Computed properties of OsInOCl4 (C2/m)

This crystal was modelled from OsTlOCl4 (C2/m; itself a constructed crystal) by replacing Tl by In.

How was it computed?
Structure relaxed by r2SCAN+rVV10 in our DFT code. Relaxed separately: rVV10 (our DFT code).

Computing times, on virtual CPUs of a shared AMD EPYC server
Method | k-points | One run
r2SCAN+rVV10 (our DFT code) | 11×11×6 | 3.1 min on 1 CPU
rVV10 (our DFT code) | 11×11×6 | 82 s on 1 CPU
r2SCAN (our DFT code) | 11×11×6 | 86 s on 1 CPU
SCAN+rVV10 (VASP) | 11×11×6 | not given
HSE06 (our DFT code) | 9×9×5 | 50 s on 6 CPUs
One run is the wall time to compute the 7-atom cell from scratch, at fixed geometry with those k-points, plus any analysis of its bands, orbitals and charges, which differs between methods.

The density of states is a broadened average over interpolated bands, and can be 20% or more from the value at the Fermi level itself.

What does the calculation predict?
Formation energy (eV/atom): r2SCAN+rVV10 gives −0.969, rVV10 gives −0.971
Volume per atom (Å³): r2SCAN+rVV10 gives 20.75, rVV10 gives 21.64
Bulk modulus (GPa): rVV10 gives 40
Density of states at E_F (states/eV per atom): r2SCAN+rVV10 gives 0.31, rVV10 gives 0.36
Shear modulus (GPa): rVV10 gives 24
Highest phonon at Γ (cm⁻¹): r2SCAN+rVV10 gives 844, rVV10 gives 780

It has no band gap in r2SCAN+rVV10, and the states at the Fermi level are mainly Cl p, In s and Os d. It has none in HSE06 either.

What is known of its stability?
At 0 K, r2SCAN+rVV10 finds no imaginary vibration at the zone centre.

Where are the atoms?
The crystal is monoclinic, C2/m (No. 12), with a = 11.834 Å, b = 3.684 Å, c = 7.000 Å, β = 107.8°. Its sites are O 2c (0, 0, 1/2); Cl 4i (0.3571, 0, 0.180), 4i (0.6389, 0, 0.321); Os 2d (0, 1/2, 1/2); In 2a (0, 0, 0).